Relaxed structures: R-3m HgIn(11-20) on P63/mmc Ti2InN(0001)

3 cells of HgIn(11-20) on 10 of Ti2InN(0001), with [2-201] along [1-210]; the film is strained by +1.5% and −2.8% in the plane and +1.8% along its normal. The learned potential PET-MAD placed the film on the substrate, for up to three pairs of terminations. DFT then relaxed up to 6 Å on each side of the interface, with the rest of the substrate held and the rest of the film rigid, and the same atoms of each slab alone.

The interface (21 Hg, 41 In, 20 N and 40 Ti atoms), relaxed in r2SCAN+rVV10:
122
Lattice="3.0649 5.3086 0 -10.7273 7.9629 0 0 0 38.4" pbc="T T F"
In -0.008 1.757 6.959
In -4.606 4.412 6.959
In -1.541 4.411 6.959
In 1.524 4.412 6.959
In -9.203 7.066 6.959
In -6.138 7.066 6.959
In -3.073 7.066 6.959
In -0.008 7.066 6.959
In -7.671 9.72 6.959
In -4.606 9.72 6.959
Ti -3.068 3.534 9.414
Ti -0.004 3.534 9.414
Ti -7.666 6.189 9.414
Ti -4.601 6.189 9.414
Ti -1.536 6.189 9.414
Ti 1.529 6.189 9.414
Ti -9.198 8.843 9.414
Ti -6.133 8.843 9.414
Ti -3.068 8.843 9.414
Ti -7.666 11.497 9.414
N -1.537 2.651 10.523
N 1.528 2.651 10.523
N -6.134 5.305 10.523
N -3.069 5.305 10.523
N -0.004 5.306 10.523
N 3.061 5.306 10.523
N -7.667 7.96 10.523
N -4.602 7.96 10.523
N -1.537 7.96 10.523
N -6.134 10.614 10.523
Ti -0.003 1.766 11.625
Ti -4.6 4.42 11.625
Ti -1.536 4.42 11.625
Ti 1.529 4.42 11.625
Ti -9.198 7.074 11.625
Ti -6.133 7.074 11.625
Ti -3.068 7.074 11.625
Ti -0.003 7.074 11.625
Ti -7.665 9.729 11.625
Ti -4.6 9.729 11.625
In -3.065 3.539 13.981
In 0 3.539 13.981
In -7.662 6.193 13.981
In -4.597 6.193 13.981
In -1.533 6.193 13.981
In 1.532 6.193 13.981
In -9.195 8.848 13.981
In -6.13 8.848 13.981
In -3.065 8.848 13.981
In -7.662 11.502 13.981
Ti -0.003 1.77 16.355
Ti -4.598 4.426 16.367
Ti -1.535 4.427 16.356
Ti 1.529 4.426 16.363
Ti -9.194 7.078 16.359
Ti -6.126 7.075 16.358
Ti -3.062 7.081 16.363
Ti -0.009 7.081 16.363
Ti -7.666 9.731 16.362
Ti -4.593 9.735 16.367
N -1.54 2.659 17.469
N 1.527 2.651 17.472
N -6.125 5.308 17.483
N -3.063 5.312 17.474
N -0.006 5.312 17.477
N 3.065 5.307 17.473
N -7.664 7.96 17.468
N -4.591 7.963 17.477
N -1.531 7.964 17.487
N -6.127 10.619 17.475
Ti -0.012 3.534 18.558
Ti -3.055 3.552 18.577
Ti -7.656 6.201 18.574
Ti -4.589 6.201 18.576
Ti -1.54 6.186 18.586
Ti 1.538 6.201 18.556
Ti -9.201 8.841 18.575
Ti -6.13 8.837 18.555
Ti -3.056 8.838 18.583
Ti -7.659 11.495 18.558
Hg 1.513 4.389 20.814
Hg -4.572 4.439 20.903
In -9.222 7.038 20.948
Hg -0.003 7.094 20.866
Hg -7.655 9.702 20.868
Hg -4.587 9.743 20.858
In 0.04 1.816 20.961
In -1.511 4.429 20.985
In -6.149 7.038 20.95
In -3.008 7.114 21.019
In 1.969 5.74 23.271
In -6.275 8.798 23.411
In -4.365 6.39 23.57
Hg -8.907 10.456 23.578
Hg -3.382 9.653 23.726
Hg -9.107 7.005 23.773
Hg -0.594 7.339 23.791
In -1.574 4.31 23.928
In 0.413 3.231 26.007
In -4.184 4.116 26.007
Hg 1.946 5.885 26.007
Hg -2.651 6.77 26.007
Hg -7.249 7.655 26.007
In -5.716 10.309 26.007
Hg -1.884 3.673 27.802
In -0.349 6.324 27.798
In -4.946 7.208 27.798
In -9.544 8.093 27.798
Hg -3.417 9.866 27.802
Hg -8.014 10.751 27.802
In 0.416 3.237 29.619
In -4.182 4.121 29.619
In -5.714 10.315 29.619
Hg 1.954 5.89 29.653
Hg -2.644 6.775 29.653
Hg -7.241 7.66 29.653
In -0.346 6.327 31.45
In -4.944 7.212 31.45
In -9.541 8.097 31.45
Hg -1.886 3.678 31.576
Hg -3.419 9.872 31.576
Hg -8.016 10.756 31.576

The strained slab of R-3m HgIn(11-20) alone (21 Hg and 21 In atoms), relaxed in r2SCAN+rVV10:
42
Lattice="3.0649 5.3086 0 -10.7273 7.9629 0 0 0 25.6" pbc="T T F"
Hg 0.762 4.801 7.095
Hg -8.45 10.109 7.141
In -0.788 2.162 7.35
In -9.931 7.379 7.532
Hg -3.273 3.383 7.906
Hg -7.64 5.676 7.933
Hg -4.6 6.036 8.003
In -6.271 8.447 8.106
In -1.588 5.91 8.294
In -3.041 8.599 8.639
Hg 0.629 2.974 9.963
In 2.012 5.687 10.083
Hg -9.102 7.002 10.533
In -7.576 9.649 10.549
Hg -0.435 7.315 10.811
In -1.777 4.454 10.958
Hg -6.213 5.237 10.977
In -4.711 7.792 11.08
In 0.428 3.277 12.944
In -4.169 4.162 12.944
Hg 1.961 5.932 12.944
Hg -2.637 6.816 12.944
Hg -7.234 7.701 12.944
In -5.702 10.355 12.944
Hg -1.87 3.719 14.738
In -0.334 6.37 14.735
In -4.932 7.255 14.735
In -9.529 8.139 14.735
Hg -3.402 9.912 14.738
Hg -8 10.797 14.738
In 0.43 3.283 16.555
In -4.167 4.168 16.555
Hg 1.968 5.937 16.589
Hg -2.629 6.821 16.589
Hg -7.227 7.706 16.589
In -5.699 10.361 16.555
In -0.332 6.374 18.387
In -4.929 7.258 18.387
In -9.526 8.143 18.387
Hg -1.872 3.724 18.512
Hg -3.404 9.918 18.512
Hg -8.002 10.803 18.512
